Relaxed surfaces of Hf5Ca3N8 (R-3m)

Miller indices refer to the conventional cell with roughly a = 6.6 Å, c = 16.0 Å. A slab's termination, or an adsorbate's site, needn't be the most stable one. Unless it was free, the lattice is the bulk crystal's, which may come from another functional.

A (01-12) slab (9 Ca, 15 Hf and 24 N atoms), relaxed in r2SCAN with the first 16 atoms held:
48
Lattice="6.5153 0 0 0 6.6001 0 0 0 26.8106" pbc="T T F"
N 1.572 5.056 12.146
N 4.944 5.056 12.146
Hf 0 0.169 12.23
Ca 3.258 0.169 12.23
Hf 0 3.469 12.23
Hf 3.258 3.469 12.23
N 1.572 1.882 12.314
N 4.944 1.882 12.314
N 0 3.344 14.432
Hf 1.629 1.861 14.548
Hf 4.886 1.861 14.548
N 3.258 3.391 14.546
Ca 1.629 5.161 14.548
Ca 4.886 5.161 14.548
N 0 0.33 14.551
N 3.258 0.378 14.664
Ca 0 3.388 7.383
N 1.706 1.657 7.546
N 4.809 1.657 7.546
Hf 3.258 0.105 7.725
N 1.693 5.112 7.654
N 4.822 5.112 7.654
Hf 0 0.102 7.757
Hf 3.258 3.383 7.762
N 0 0.014 9.848
N 3.258 3.527 9.847
N 3.258 6.572 9.77
Ca 1.608 1.79 9.948
Ca 4.907 1.79 9.948
Hf 1.604 5.049 9.93
Hf 4.911 5.049 9.93
N 0 3.595 9.992
Hf 0 0.309 16.845
N 1.694 1.846 16.826
N 4.822 1.846 16.826
Ca 0 3.532 16.846
Hf 3.258 3.478 16.846
Hf 3.258 0.286 16.857
N 1.679 5.272 16.962
N 4.836 5.272 16.962
N 0 0.143 19.002
N 3.258 3.724 19.004
Hf 1.618 5.22 19.024
Hf 4.898 5.22 19.024
N 3.258 0.1 19.117
Ca 1.622 1.935 19.324
Ca 4.893 1.935 19.324
N 0 3.81 19.305
